Relaxed crystal structures

NiSe (P4/nmm), relaxed in r2SCAN:
{"group": "P4/nmm", "origin": 1, "cell": {"a": 3.648, "c": 5.574}, "sites": [["Ni", "2a", 0, 0, 0], ["Se", "2c", 0, 0.5, 0.2657]]}

CsNi3Se4 (P6/mmm), relaxed in r2SCAN:
{"group": "P6/mmm", "cell": {"a": 5.82, "c": 7.145}, "sites": [["Cs", "1b", 0, 0, 0.5], ["Ni", "3f", 0.5, 0, 0], ["Se", "4h", "1/3", "2/3", 0.2201]]}

KCo4Se4 (I4/mmm), relaxed in r2SCAN:
{"group": "I4/mmm", "cell": {"a": 3.764, "c": 26.424}, "sites": [["K", "2a", 0, 0, 0], ["Co", "8g", 0, 0.5, 0.1386], ["Se", "4e", 0, 0, 0.4222], ["Se", "4e", 0, 0, 0.1942]]}

KNi4Se3 (P4/mmm), relaxed in r2SCAN:
{"group": "P4/mmm", "cell": {"a": 3.914, "c": 9.247}, "sites": [["K", "1a", 0, 0, 0], ["Ni", "4i", 0, 0.5, 0.3527], ["Se", "1b", 0, 0, 0.5], ["Se", "2h", 0.5, 0.5, 0.2143]]}

NiV2Se4 (C2/m), relaxed in r2SCAN:
{"group": "I2/m", "cell": {"a": 6.202, "b": 3.636, "c": 11.659, "beta": 92.09}, "sites": [["Ni", "2a", 0, 0, 0], ["V", "4i", 0.9594, 0, 0.2585], ["Se", "4i", 0.3436, 0, 0.3647], ["Se", "4i", 0.3354, 0, 0.888]]}
